Relaxed structures from a DFT study of C at the Σ7 (321)[-111] symmetric tilt grain boundary in fcc Ir

They can include metastable forms and reference structures, such as a clean host or a free molecule. Learned potentials proposed many of the starting structures, and made any amorphous part.

A periodic cell (CIr144), relaxed in r2SCAN with the first 24 atoms held:
145
Lattice="8.8796 -4.1531 0 2.2199 8.3061 0 0 0 25.2326" pbc="T T T"
Ir 6.044 -2.515 0.535
Ir 3.824 1.638 0.535
Ir 1.605 5.791 0.535
Ir 3.997 -0.877 0.887
Ir 1.778 3.276 0.887
Ir 8.437 3.276 0.887
Ir 1.645 0.376 1.403
Ir 8.305 0.376 1.403
Ir 6.084 4.529 1.403
Ir 8.294 -2.226 1.959
Ir 6.074 1.927 1.959
Ir 3.854 6.08 1.959
Ir 4.964 -2.226 23.273
Ir 2.744 1.927 23.273
Ir 9.404 1.927 23.273
Ir 4.974 0.376 23.83
Ir 2.755 4.529 23.83
Ir 9.414 4.529 23.83
Ir 7.328 -0.877 24.346
Ir 5.107 3.276 24.346
Ir 2.888 7.429 24.346
Ir 0.495 1.638 24.697
Ir 7.154 1.638 24.697
Ir 4.934 5.791 24.697
Ir 6.108 -0.74 2.465
Ir 3.888 3.412 2.465
Ir 10.548 3.412 2.463
Ir 3.876 0.731 2.972
Ir 1.657 4.881 2.969
Ir 8.317 4.886 2.972
Ir 1.656 2.215 3.464
Ir 8.314 2.217 3.46
Ir 6.095 6.37 3.467
Ir 1.666 -0.446 3.986
Ir 8.326 -0.443 3.985
Ir 6.106 3.71 3.989
Ir 8.322 -3.116 4.496
Ir 6.101 1.037 4.496
Ir 3.881 5.189 4.498
Ir 6.109 -1.636 5.03
Ir 3.889 2.514 5.033
Ir 10.549 2.511 5.019
Ir 3.887 -0.16 5.54
Ir 1.67 3.988 5.536
Ir 8.327 3.994 5.529
Ir 1.658 1.326 6.021
Ir 8.313 1.327 6.016
Ir 6.094 5.48 6.025
Ir 8.335 -1.335 6.557
Ir 6.115 2.824 6.566
Ir 3.892 6.971 6.565
Ir 10.54 4.306 7.045
Ir 6.097 0.161 7.053
Ir 3.883 4.309 7.055
Ir 1.651 5.796 7.543
Ir 6.095 -2.519 7.551
Ir 3.88 1.633 7.559
Ir 3.881 -1.048 8.094
Ir 1.673 3.113 8.099
Ir 8.335 3.112 8.079
Ir 1.67 0.433 8.598
Ir 8.313 0.439 8.556
Ir 6.106 4.595 8.601
Ir 8.329 -2.236 9.083
Ir 6.112 1.935 9.123
Ir 3.888 6.081 9.129
Ir 6.089 -0.746 9.618
Ir 3.899 3.405 9.633
Ir 10.563 3.435 9.598
Ir 3.888 0.738 10.127
Ir 1.718 4.866 10.101
Ir 8.328 4.886 10.123
Ir 1.698 2.199 10.667
Ir 8.261 2.279 10.659
Ir 6.118 6.381 10.657
Ir 8.291 -0.529 11.116
Ir 1.709 -0.383 11.208
Ir 6.125 3.777 11.222
Ir 8.251 -3.222 11.675
Ir 5.992 0.878 11.724
C 9.405 1.025 11.704
Ir 3.833 5.046 11.714
Ir 6.143 -1.645 12.077
Ir 3.954 2.514 12.08
Ir 10.663 2.588 12.118
Ir 9.521 -1.634 13.184
Ir 7.265 2.511 13.186
Ir 5.071 6.676 13.17
Ir 2.69 0.893 13.531
Ir 7.113 5.033 13.526
Ir 9.413 0.953 13.681
Ir 5.032 -0.375 14.036
Ir 2.829 3.768 14.041
Ir 9.46 3.783 14.057
Ir 7.256 -1.914 14.579
Ir 5.029 2.226 14.588
Ir 2.821 6.385 14.596
Ir 0.561 0.749 15.11
Ir 7.225 0.742 15.119
Ir 5.007 4.901 15.111
Ir 9.448 -0.75 15.635
Ir 2.796 -0.728 15.612
Ir 7.229 3.426 15.618
Ir 5.013 -2.212 16.105
Ir 2.793 1.934 16.112
Ir 9.448 1.956 16.159
Ir 5.005 0.45 16.636
Ir 2.784 4.601 16.638
Ir 9.438 4.607 16.637
Ir 7.228 -1.037 17.14
Ir 5.003 3.119 17.139
Ir 2.789 7.274 17.141
Ir 0.556 1.633 17.688
Ir 7.216 1.645 17.683
Ir 4.997 5.795 17.676
Ir 2.779 0.163 18.183
Ir 9.44 0.164 18.19
Ir 7.216 4.32 18.187
Ir 5.011 -1.324 18.664
Ir 2.79 2.826 18.668
Ir 9.45 2.837 18.686
Ir 7.212 -2.822 19.215
Ir 4.993 1.331 19.212
Ir 2.775 5.483 19.214
Ir 0.566 -0.161 19.702
Ir 7.224 -0.157 19.695
Ir 5.004 3.997 19.695
Ir 9.445 -1.636 20.205
Ir 7.224 2.52 20.205
Ir 5.005 6.671 20.203
Ir 2.777 1.039 20.737
Ir 9.437 1.04 20.739
Ir 7.216 5.194 20.738
Ir 5.001 -0.442 21.242
Ir 2.781 3.71 21.244
Ir 9.441 3.713 21.251
Ir 7.209 -1.932 21.771
Ir 4.989 2.219 21.769
Ir 2.77 6.371 21.771
Ir 0.548 0.734 22.265
Ir 7.208 0.735 22.262
Ir 4.987 4.887 22.263
Ir 2.78 -0.739 22.768
Ir 9.44 -0.74 22.769
Ir 7.219 3.414 22.769

A periodic cell (CIr144), relaxed in r2SCAN with the first 24 atoms held:
145
Lattice="8.8796 -4.1531 0 2.2199 8.3061 0 0 0 25.2326" pbc="T T T"
Ir 6.044 -2.515 0.535
Ir 3.824 1.638 0.535
Ir 1.605 5.791 0.535
Ir 3.997 -0.877 0.887
Ir 1.778 3.276 0.887
Ir 8.437 3.276 0.887
Ir 1.645 0.376 1.403
Ir 8.305 0.376 1.403
Ir 6.084 4.529 1.403
Ir 8.294 -2.226 1.959
Ir 6.074 1.927 1.959
Ir 3.854 6.08 1.959
Ir 4.964 -2.226 23.273
Ir 2.744 1.927 23.273
Ir 9.404 1.927 23.273
Ir 4.974 0.376 23.83
Ir 2.755 4.529 23.83
Ir 9.414 4.529 23.83
Ir 7.328 -0.877 24.346
Ir 5.107 3.276 24.346
Ir 2.888 7.429 24.346
Ir 0.495 1.638 24.697
Ir 7.154 1.638 24.697
Ir 4.934 5.791 24.697
Ir 6.108 -0.739 2.466
Ir 3.888 3.412 2.464
Ir 10.549 3.41 2.461
Ir 3.878 0.732 2.973
Ir 1.657 4.881 2.969
Ir 8.316 4.885 2.969
Ir 1.657 2.216 3.462
Ir 8.316 2.214 3.457
Ir 6.096 6.371 3.466
Ir 1.669 -0.445 3.989
Ir 8.328 -0.443 3.983
Ir 6.106 3.709 3.989
Ir 8.325 -3.116 4.492
Ir 6.104 1.037 4.499
Ir 3.882 5.187 4.497
Ir 6.11 -1.638 5.029
Ir 3.892 2.514 5.033
Ir 10.549 2.509 5.021
Ir 3.89 -0.161 5.54
Ir 1.671 3.988 5.536
Ir 8.328 3.993 5.516
Ir 1.662 1.324 6.022
Ir 8.316 1.325 6.019
Ir 6.097 5.477 6.022
Ir 8.336 -1.334 6.557
Ir 6.119 2.824 6.568
Ir 3.896 6.97 6.564
Ir 10.545 4.294 7.023
Ir 6.102 0.162 7.055
Ir 3.885 4.308 7.056
Ir 6.1 -2.523 7.548
Ir 3.884 1.635 7.564
Ir 1.663 5.785 7.552
Ir 3.888 -1.04 8.096
Ir 1.674 3.108 8.096
Ir 8.34 3.112 8.068
Ir 1.664 0.434 8.595
Ir 8.327 0.433 8.57
Ir 6.107 4.594 8.606
Ir 8.327 -2.256 9.061
Ir 6.122 1.939 9.125
Ir 3.898 6.085 9.131
Ir 6.097 -0.758 9.609
Ir 3.889 3.418 9.631
Ir 10.564 3.412 9.606
Ir 3.884 0.735 10.127
Ir 1.689 4.893 10.119
Ir 8.325 4.881 10.119
Ir 8.374 2.286 10.644
Ir 1.675 2.223 10.661
Ir 6.128 6.38 10.651
Ir 8.345 -0.523 11.1
Ir 1.708 -0.379 11.209
Ir 6.111 3.788 11.2
Ir 8.255 -3.221 11.673
Ir 5.96 0.87 11.728
Ir 3.788 5.037 11.723
Ir 6.149 -1.665 12.068
Ir 3.947 2.507 12.071
Ir 10.644 2.54 12.062
C 8.119 1.062 12.232
Ir 9.527 -1.608 13.18
Ir 7.236 2.564 13.2
Ir 5.07 6.677 13.163
Ir 2.684 0.893 13.529
Ir 7.134 5.094 13.582
Ir 9.457 0.982 13.695
Ir 5.033 -0.374 14.035
Ir 2.821 3.784 14.036
Ir 9.496 3.791 14.013
Ir 7.248 -1.914 14.571
Ir 5.01 2.233 14.593
Ir 2.827 6.4 14.581
Ir 0.558 0.752 15.101
Ir 5.002 4.908 15.113
Ir 7.212 0.746 15.162
Ir 9.436 -0.754 15.64
Ir 2.798 -0.722 15.612
Ir 7.221 3.43 15.626
Ir 5.007 -2.21 16.119
Ir 2.787 1.939 16.109
Ir 9.445 1.948 16.153
Ir 4.999 0.453 16.64
Ir 2.783 4.603 16.64
Ir 9.439 4.604 16.633
Ir 7.225 -1.037 17.14
Ir 5 3.124 17.14
Ir 2.788 7.276 17.136
Ir 0.553 1.632 17.687
Ir 7.213 1.648 17.695
Ir 4.994 5.798 17.678
Ir 2.777 0.164 18.182
Ir 9.437 0.164 18.193
Ir 7.214 4.32 18.187
Ir 5.008 -1.324 18.667
Ir 2.788 2.828 18.665
Ir 9.45 2.833 18.674
Ir 7.209 -2.824 19.215
Ir 4.99 1.332 19.214
Ir 2.773 5.486 19.212
Ir 0.56 -0.159 19.7
Ir 7.221 -0.159 19.699
Ir 5.002 3.998 19.696
Ir 9.443 -1.636 20.204
Ir 7.224 2.522 20.208
Ir 5.003 6.674 20.203
Ir 2.774 1.041 20.736
Ir 9.436 1.042 20.739
Ir 7.214 5.195 20.74
Ir 5 -0.44 21.246
Ir 2.78 3.712 21.243
Ir 9.439 3.713 21.254
Ir 7.208 -1.934 21.769
Ir 4.988 2.221 21.769
Ir 2.768 6.372 21.771
Ir 0.548 0.734 22.264
Ir 7.207 0.735 22.262
Ir 4.987 4.889 22.263
Ir 2.78 -0.738 22.768
Ir 9.44 -0.739 22.768
Ir 7.219 3.415 22.772

A periodic cell (CIr144), relaxed in r2SCAN with the first 24 atoms held:
145
Lattice="8.8796 -4.1531 0 2.2199 8.3061 0 0 0 25.2326" pbc="T T T"
Ir 6.044 -2.515 0.535
Ir 3.824 1.638 0.535
Ir 1.605 5.791 0.535
Ir 3.997 -0.877 0.887
Ir 1.778 3.276 0.887
Ir 8.437 3.276 0.887
Ir 1.645 0.376 1.403
Ir 8.305 0.376 1.403
Ir 6.084 4.529 1.403
Ir 8.294 -2.226 1.959
Ir 6.074 1.927 1.959
Ir 3.854 6.08 1.959
Ir 4.964 -2.226 23.273
Ir 2.744 1.927 23.273
Ir 9.404 1.927 23.273
Ir 4.974 0.376 23.83
Ir 2.755 4.529 23.83
Ir 9.414 4.529 23.83
Ir 7.328 -0.877 24.346
Ir 5.107 3.276 24.346
Ir 2.888 7.429 24.346
Ir 0.495 1.638 24.697
Ir 7.154 1.638 24.697
Ir 4.934 5.791 24.697
Ir 6.112 -0.741 2.467
Ir 3.891 3.411 2.468
Ir 10.551 3.408 2.476
Ir 3.881 0.729 2.973
Ir 1.662 4.881 2.974
Ir 8.32 4.885 2.975
Ir 1.661 2.215 3.469
Ir 8.318 2.214 3.467
Ir 6.101 6.367 3.466
Ir 1.677 -0.444 3.99
Ir 8.335 -0.443 3.992
Ir 6.115 3.706 3.993
Ir 8.331 -3.115 4.503
Ir 6.11 1.033 4.501
Ir 3.89 5.186 4.499
Ir 6.122 -1.639 5.036
Ir 3.899 2.509 5.035
Ir 10.56 2.513 5.024
Ir 3.899 -0.166 5.542
Ir 1.679 3.985 5.547
Ir 8.34 3.987 5.542
Ir 1.667 1.323 6.031
Ir 8.33 1.322 6.032
Ir 6.107 5.474 6.023
Ir 8.35 -1.331 6.575
Ir 6.13 2.816 6.571
Ir 3.904 6.966 6.573
Ir 6.119 0.152 7.061
Ir 3.892 4.304 7.055
Ir 10.555 4.303 7.06
Ir 6.114 -2.523 7.558
Ir 3.895 1.625 7.557
Ir 1.673 5.787 7.558
Ir 3.904 -1.056 8.098
Ir 1.692 3.119 8.122
Ir 8.347 3.106 8.104
Ir 1.685 0.426 8.6
Ir 8.361 0.442 8.619
Ir 6.124 4.584 8.597
Ir 8.348 -2.23 9.117
Ir 6.14 1.925 9.133
Ir 3.907 6.071 9.108
Ir 6.134 -0.741 9.618
Ir 3.928 3.374 9.604
Ir 10.559 3.417 9.617
Ir 3.906 0.717 10.125
Ir 8.339 4.891 10.126
Ir 1.677 4.823 10.23
Ir 1.711 2.171 10.665
Ir 8.35 2.232 10.669
Ir 6.153 6.374 10.653
Ir 1.722 -0.396 11.198
Ir 8.318 -0.406 11.199
Ir 6.167 3.77 11.2
Ir 8.253 -3.193 11.65
Ir 3.923 5.08 11.643
Ir 6.028 0.87 11.71
Ir 4.003 2.472 12.049
Ir 6.162 -1.644 12.077
Ir 10.618 2.6 12.101
C 2.019 4.738 12.272
Ir 9.476 -1.671 13.177
Ir 7.26 2.518 13.172
Ir 5.073 6.7 13.173
Ir 2.684 0.915 13.533
Ir 9.288 0.902 13.522
Ir 7.106 5.042 13.525
Ir 5.023 -0.366 14.027
Ir 2.808 3.796 13.954
Ir 9.441 3.789 14.041
Ir 7.227 -1.919 14.58
Ir 4.988 2.244 14.579
Ir 2.813 6.42 14.618
Ir 0.54 0.746 15.109
Ir 7.188 0.745 15.102
Ir 4.984 4.911 15.102
Ir 2.777 -0.722 15.613
Ir 9.404 -0.739 15.626
Ir 7.207 3.428 15.605
Ir 4.988 -2.209 16.1
Ir 9.432 1.942 16.098
Ir 2.763 1.952 16.098
Ir 4.97 0.458 16.634
Ir 2.756 4.605 16.616
Ir 9.419 4.605 16.625
Ir 7.202 -1.028 17.132
Ir 4.984 3.126 17.132
Ir 2.771 7.278 17.145
Ir 0.539 1.648 17.673
Ir 7.199 1.647 17.667
Ir 4.981 5.799 17.672
Ir 2.761 0.171 18.182
Ir 9.423 0.17 18.173
Ir 7.202 4.32 18.174
Ir 4.995 -1.322 18.659
Ir 2.774 2.833 18.657
Ir 9.435 2.833 18.663
Ir 7.197 -2.819 19.209
Ir 4.979 1.336 19.205
Ir 2.76 5.485 19.204
Ir 0.551 -0.153 19.692
Ir 7.21 -0.154 19.688
Ir 4.991 4 19.69
Ir 9.432 -1.631 20.197
Ir 7.213 2.521 20.196
Ir 4.991 6.675 20.198
Ir 2.767 1.044 20.734
Ir 9.427 1.042 20.732
Ir 7.207 5.196 20.732
Ir 4.993 -0.439 21.24
Ir 2.773 3.713 21.241
Ir 9.431 3.713 21.241
Ir 7.202 -1.931 21.766
Ir 4.983 2.221 21.765
Ir 2.762 6.372 21.765
Ir 0.543 0.736 22.261
Ir 7.204 0.736 22.259
Ir 4.983 4.889 22.259
Ir 2.776 -0.74 22.765
Ir 9.437 -0.739 22.764
Ir 7.215 3.414 22.765

A periodic cell (CIr144), relaxed in r2SCAN with the first 24 atoms held:
145
Lattice="8.8796 -4.1531 0 2.2199 8.3061 0 0 0 25.2326" pbc="T T T"
Ir 6.044 -2.515 0.535
Ir 3.824 1.638 0.535
Ir 1.605 5.791 0.535
Ir 3.997 -0.877 0.887
Ir 1.778 3.276 0.887
Ir 8.437 3.276 0.887
Ir 1.645 0.376 1.403
Ir 8.305 0.376 1.403
Ir 6.084 4.529 1.403
Ir 8.294 -2.226 1.959
Ir 6.074 1.927 1.959
Ir 3.854 6.08 1.959
Ir 4.964 -2.226 23.273
Ir 2.744 1.927 23.273
Ir 9.404 1.927 23.273
Ir 4.974 0.376 23.83
Ir 2.755 4.529 23.83
Ir 9.414 4.529 23.83
Ir 7.328 -0.877 24.346
Ir 5.107 3.276 24.346
Ir 2.888 7.429 24.346
Ir 0.495 1.638 24.697
Ir 7.154 1.638 24.697
Ir 4.934 5.791 24.697
Ir 6.114 -0.741 2.468
Ir 3.893 3.412 2.469
Ir 10.553 3.409 2.474
Ir 3.883 0.731 2.973
Ir 1.665 4.881 2.976
Ir 8.324 4.884 2.976
Ir 1.663 2.215 3.468
Ir 8.322 2.214 3.467
Ir 6.104 6.366 3.464
Ir 1.68 -0.442 3.989
Ir 8.339 -0.446 3.995
Ir 6.119 3.705 3.991
Ir 8.336 -3.118 4.504
Ir 6.114 1.031 4.501
Ir 3.895 5.188 4.502
Ir 6.127 -1.642 5.037
Ir 3.905 2.509 5.035
Ir 10.563 2.513 5.032
Ir 3.903 -0.17 5.539
Ir 1.685 3.987 5.547
Ir 8.345 3.987 5.544
Ir 1.674 1.318 6.032
Ir 8.334 1.323 6.03
Ir 6.116 5.473 6.021
Ir 8.357 -1.335 6.577
Ir 6.135 2.814 6.572
Ir 3.911 6.964 6.562
Ir 6.124 0.15 7.058
Ir 3.899 4.306 7.053
Ir 10.562 4.306 7.066
Ir 6.127 -2.526 7.561
Ir 3.901 1.623 7.559
Ir 1.68 5.784 7.563
Ir 3.911 -1.052 8.101
Ir 1.703 3.105 8.097
Ir 8.356 3.104 8.103
Ir 1.695 0.434 8.609
Ir 8.364 0.439 8.616
Ir 6.134 4.588 8.6
Ir 8.375 -2.231 9.139
Ir 6.145 1.92 9.129
Ir 3.919 6.082 9.101
Ir 6.141 -0.752 9.612
Ir 3.964 3.386 9.581
Ir 10.57 3.394 9.637
Ir 3.926 0.712 10.121
Ir 8.348 4.894 10.126
Ir 1.675 4.865 10.198
Ir 1.707 2.216 10.718
Ir 8.356 2.229 10.678
Ir 6.151 6.372 10.66
Ir 1.704 -0.405 11.192
Ir 8.319 -0.402 11.194
Ir 6.196 3.772 11.196
Ir 3.871 5.104 11.632
Ir 8.22 -3.271 11.72
Ir 6.061 0.864 11.692
C 2.366 3.744 11.946
Ir 6.166 -1.644 12.079
Ir 4.048 2.477 12.083
Ir 10.603 2.555 12.099
Ir 9.434 -1.632 13.183
Ir 7.253 2.523 13.172
Ir 5.065 6.693 13.168
Ir 2.662 0.899 13.53
Ir 9.283 0.929 13.545
Ir 7.098 5.047 13.524
Ir 5.01 -0.371 14.024
Ir 2.776 3.797 13.953
Ir 9.436 3.783 14.034
Ir 7.213 -1.919 14.588
Ir 5 2.231 14.589
Ir 2.787 6.401 14.583
Ir 0.528 0.746 15.11
Ir 7.179 0.753 15.109
Ir 4.959 4.903 15.092
Ir 2.762 -0.726 15.609
Ir 9.396 -0.724 15.62
Ir 7.2 3.429 15.608
Ir 4.976 -2.212 16.099
Ir 2.756 1.949 16.094
Ir 9.424 1.945 16.104
Ir 4.968 0.454 16.626
Ir 2.742 4.605 16.611
Ir 9.41 4.604 16.629
Ir 7.195 -1.03 17.136
Ir 4.976 3.127 17.13
Ir 2.761 7.276 17.136
Ir 0.533 1.648 17.671
Ir 7.191 1.648 17.671
Ir 4.969 5.797 17.667
Ir 2.755 0.171 18.174
Ir 9.418 0.169 18.175
Ir 7.194 4.321 18.174
Ir 4.988 -1.322 18.658
Ir 2.769 2.834 18.656
Ir 9.43 2.832 18.663
Ir 7.192 -2.819 19.206
Ir 4.973 1.336 19.203
Ir 2.754 5.486 19.207
Ir 0.546 -0.154 19.691
Ir 7.204 -0.153 19.691
Ir 4.986 4.001 19.689
Ir 9.429 -1.631 20.196
Ir 7.209 2.521 20.197
Ir 4.988 6.675 20.195
Ir 2.763 1.043 20.731
Ir 9.422 1.042 20.734
Ir 7.202 5.195 20.732
Ir 4.989 -0.439 21.239
Ir 2.769 3.713 21.24
Ir 9.428 3.715 21.241
Ir 7.2 -1.932 21.765
Ir 4.98 2.221 21.764
Ir 2.76 6.373 21.764
Ir 0.542 0.736 22.26
Ir 7.201 0.735 22.26
Ir 4.981 4.888 22.26
Ir 2.775 -0.74 22.762
Ir 9.435 -0.739 22.764
Ir 7.214 3.414 22.765

A periodic cell (CIr144), relaxed in r2SCAN with the first 24 atoms held:
145
Lattice="8.8796 -4.1531 0 2.2199 8.3061 0 0 0 25.2326" pbc="T T T"
Ir 6.044 -2.515 0.535
Ir 3.824 1.638 0.535
Ir 1.605 5.791 0.535
Ir 3.997 -0.877 0.887
Ir 1.778 3.276 0.887
Ir 8.437 3.276 0.887
Ir 1.645 0.376 1.403
Ir 8.305 0.376 1.403
Ir 6.084 4.529 1.403
Ir 8.294 -2.226 1.959
Ir 6.074 1.927 1.959
Ir 3.854 6.08 1.959
Ir 4.964 -2.226 23.273
Ir 2.744 1.927 23.273
Ir 9.404 1.927 23.273
Ir 4.974 0.376 23.83
Ir 2.755 4.529 23.83
Ir 9.414 4.529 23.83
Ir 7.328 -0.877 24.346
Ir 5.107 3.276 24.346
Ir 2.888 7.429 24.346
Ir 0.495 1.638 24.697
Ir 7.154 1.638 24.697
Ir 4.934 5.791 24.697
Ir 6.104 -0.741 2.466
Ir 3.885 3.412 2.465
Ir 10.544 3.413 2.466
Ir 3.87 0.731 2.969
Ir 1.651 4.883 2.967
Ir 8.31 4.885 2.972
Ir 1.649 2.217 3.468
Ir 8.308 2.216 3.465
Ir 6.089 6.369 3.467
Ir 1.658 -0.442 3.989
Ir 8.317 -0.446 3.988
Ir 6.099 3.71 3.99
Ir 8.311 -3.117 4.497
Ir 6.088 1.035 4.494
Ir 3.87 5.187 4.495
Ir 6.098 -1.638 5.033
Ir 3.878 2.513 5.032
Ir 10.536 2.514 5.031
Ir 3.874 -0.162 5.535
Ir 1.653 3.993 5.533
Ir 8.314 3.99 5.54
Ir 1.642 1.325 6.025
Ir 8.297 1.325 6.017
Ir 6.081 5.477 6.026
Ir 8.32 -1.329 6.569
Ir 6.1 2.818 6.565
Ir 3.877 6.971 6.562
Ir 6.087 0.157 7.056
Ir 3.867 4.309 7.053
Ir 10.524 4.311 7.054
Ir 1.634 5.774 7.545
Ir 6.083 -2.516 7.558
Ir 3.863 1.634 7.557
Ir 3.862 -1.041 8.089
Ir 1.651 3.115 8.085
Ir 8.312 3.111 8.095
Ir 1.635 0.431 8.597
Ir 8.289 0.438 8.61
Ir 6.081 4.588 8.599
Ir 8.305 -2.226 9.123
Ir 6.092 1.934 9.125
Ir 3.853 6.081 9.112
Ir 6.057 -0.737 9.61
Ir 3.879 3.419 9.625
Ir 10.518 3.392 9.607
Ir 3.86 0.737 10.123
Ir 1.628 4.883 10.133
Ir 8.286 4.88 10.106
Ir 1.7 2.214 10.578
Ir 6.062 6.364 10.62
Ir 8.33 2.225 10.651
Ir 1.682 -0.375 11.222
Ir 8.349 -0.362 11.232
Ir 6.115 3.759 11.223
Ir 8.245 -3.279 11.707
Ir 5.971 0.934 11.688
Ir 3.778 5.051 11.701
Ir 6.043 -1.618 12.051
Ir 3.905 2.524 12.08
Ir 10.608 2.515 12.055
C 7.887 -1.643 12.83
Ir 0.935 2.565 13.049
Ir 7.312 2.487 13.158
Ir 5.094 6.647 13.157
Ir 2.746 0.824 13.536
Ir 7.099 4.982 13.492
Ir 9.418 0.948 13.593
Ir 9.49 3.759 14.046
Ir 5.036 -0.362 14.069
Ir 2.896 3.837 14.083
Ir 5.057 2.229 14.58
Ir 2.837 6.402 14.572
Ir 7.194 -1.923 14.663
Ir 7.255 0.738 15.117
Ir 0.606 0.76 15.095
Ir 5.052 4.905 15.124
Ir 2.822 -0.741 15.621
Ir 9.492 -0.723 15.62
Ir 7.257 3.416 15.606
Ir 5.025 -2.217 16.133
Ir 2.816 1.942 16.095
Ir 9.472 1.941 16.122
Ir 5.029 0.453 16.643
Ir 2.817 4.612 16.64
Ir 9.472 4.602 16.643
Ir 5.028 3.112 17.138
Ir 2.808 7.284 17.127
Ir 7.259 -1.035 17.16
Ir 0.579 1.64 17.671
Ir 7.236 1.64 17.685
Ir 5.013 5.793 17.686
Ir 2.796 0.164 18.179
Ir 9.457 0.165 18.183
Ir 7.235 4.313 18.181
Ir 5.027 -1.321 18.672
Ir 2.806 2.832 18.662
Ir 9.466 2.823 18.675
Ir 7.228 -2.825 19.213
Ir 5.006 1.333 19.216
Ir 2.787 5.491 19.217
Ir 0.578 -0.158 19.694
Ir 7.239 -0.153 19.706
Ir 5.017 3.997 19.694
Ir 9.458 -1.636 20.199
Ir 7.237 2.519 20.204
Ir 5.017 6.673 20.203
Ir 2.787 1.041 20.734
Ir 9.448 1.036 20.736
Ir 7.229 5.192 20.735
Ir 5.01 -0.442 21.243
Ir 2.791 3.71 21.243
Ir 9.451 3.711 21.248
Ir 7.216 -1.934 21.768
Ir 4.996 2.22 21.77
Ir 2.777 6.374 21.771
Ir 0.555 0.735 22.26
Ir 7.214 0.734 22.265
Ir 4.995 4.887 22.26
Ir 2.785 -0.737 22.769
Ir 9.444 -0.739 22.767
Ir 7.224 3.414 22.768

A periodic cell (CIr144), relaxed in r2SCAN with the first 24 atoms held:
145
Lattice="8.8796 -4.1531 0 2.2199 8.3061 0 0 0 25.2326" pbc="T T T"
Ir 6.044 -2.515 0.535
Ir 3.824 1.638 0.535
Ir 1.605 5.791 0.535
Ir 3.997 -0.877 0.887
Ir 1.778 3.276 0.887
Ir 8.437 3.276 0.887
Ir 1.645 0.376 1.403
Ir 8.305 0.376 1.403
Ir 6.084 4.529 1.403
Ir 8.294 -2.226 1.959
Ir 6.074 1.927 1.959
Ir 3.854 6.08 1.959
Ir 4.964 -2.226 23.273
Ir 2.744 1.927 23.273
Ir 9.404 1.927 23.273
Ir 4.974 0.376 23.83
Ir 2.755 4.529 23.83
Ir 9.414 4.529 23.83
Ir 7.328 -0.877 24.346
Ir 5.107 3.276 24.346
Ir 2.888 7.429 24.346
Ir 0.495 1.638 24.697
Ir 7.154 1.638 24.697
Ir 4.934 5.791 24.697
Ir 6.11 -0.735 2.465
Ir 3.889 3.418 2.463
Ir 10.548 3.416 2.468
Ir 3.878 0.738 2.972
Ir 1.657 4.89 2.972
Ir 8.317 4.892 2.97
Ir 1.657 2.226 3.466
Ir 8.316 2.222 3.474
Ir 6.098 6.38 3.465
Ir 1.668 -0.435 3.991
Ir 8.327 -0.432 3.99
Ir 6.106 3.721 3.991
Ir 8.325 -3.104 4.497
Ir 6.101 1.049 4.5
Ir 3.88 5.2 4.495
Ir 6.115 -1.62 5.03
Ir 3.893 2.531 5.03
Ir 10.553 2.526 5.032
Ir 3.892 -0.144 5.536
Ir 1.667 4.008 5.54
Ir 8.329 4.011 5.533
Ir 1.661 1.342 6.026
Ir 8.317 1.343 6.036
Ir 6.1 5.5 6.017
Ir 8.339 -1.306 6.571
Ir 6.119 2.848 6.568
Ir 3.899 6.991 6.571
Ir 10.544 4.319 7.041
Ir 6.105 0.181 7.06
Ir 3.884 4.33 7.052
Ir 6.113 -2.484 7.559
Ir 3.888 1.658 7.556
Ir 1.658 5.809 7.561
Ir 3.881 -1.015 8.09
Ir 1.684 3.146 8.086
Ir 8.337 3.157 8.091
Ir 1.664 0.443 8.594
Ir 8.32 0.48 8.624
Ir 6.107 4.634 8.59
Ir 8.315 -2.211 9.075
Ir 6.131 1.964 9.14
Ir 3.885 6.104 9.131
Ir 6.101 -0.68 9.631
Ir 10.567 3.434 9.647
Ir 3.942 3.454 9.608
Ir 3.886 0.763 10.107
Ir 1.66 4.908 10.128
Ir 8.263 4.971 10.107
Ir 1.8 2.25 10.635
Ir 8.382 2.344 10.624
Ir 6.098 6.422 10.658
C 8.773 -1.869 11.034
Ir 1.689 -0.37 11.216
Ir 6.14 3.797 11.211
Ir 8.259 -0.055 11.503
Ir 3.796 5.042 11.707
Ir 5.878 0.908 11.756
Ir 7.937 -3.445 11.871
Ir 6.112 -1.597 12.08
Ir 10.629 2.428 12.103
Ir 3.93 2.542 12.069
Ir 9.488 -1.675 13.134
Ir 7.281 2.496 13.144
Ir 5.058 6.655 13.164
Ir 2.68 0.876 13.519
Ir 7.117 5.016 13.524
Ir 9.372 0.907 13.638
Ir 2.795 3.734 14.041
Ir 5.001 -0.395 14.055
Ir 9.458 3.684 14.098
Ir 7.232 -1.968 14.571
Ir 5.024 2.208 14.571
Ir 2.808 6.344 14.593
Ir 0.56 0.721 15.098
Ir 7.208 0.716 15.117
Ir 4.995 4.87 15.095
Ir 2.784 -0.753 15.607
Ir 9.439 -0.777 15.622
Ir 7.22 3.383 15.605
Ir 5.004 -2.24 16.098
Ir 2.785 1.912 16.107
Ir 9.441 1.9 16.153
Ir 4.995 0.424 16.633
Ir 2.78 4.571 16.634
Ir 9.433 4.573 16.638
Ir 7.217 -1.069 17.127
Ir 4.998 3.092 17.13
Ir 2.781 7.249 17.137
Ir 0.55 1.611 17.677
Ir 7.209 1.618 17.678
Ir 4.99 5.773 17.668
Ir 2.771 0.141 18.179
Ir 9.431 0.129 18.184
Ir 7.21 4.294 18.174
Ir 5.003 -1.346 18.661
Ir 2.785 2.805 18.665
Ir 9.444 2.809 18.677
Ir 7.206 -2.842 19.211
Ir 4.987 1.313 19.209
Ir 2.767 5.464 19.21
Ir 0.56 -0.177 19.697
Ir 7.218 -0.177 19.691
Ir 4.999 3.979 19.689
Ir 9.441 -1.655 20.202
Ir 7.22 2.503 20.2
Ir 5 6.654 20.197
Ir 2.773 1.025 20.736
Ir 9.433 1.024 20.733
Ir 7.212 5.181 20.731
Ir 4.998 -0.453 21.24
Ir 2.778 3.698 21.241
Ir 9.437 3.7 21.247
Ir 7.206 -1.944 21.769
Ir 4.986 2.21 21.767
Ir 2.766 6.361 21.767
Ir 0.545 0.726 22.262
Ir 7.206 0.727 22.26
Ir 4.986 4.88 22.259
Ir 2.779 -0.747 22.765
Ir 9.438 -0.746 22.766
Ir 7.218 3.409 22.766
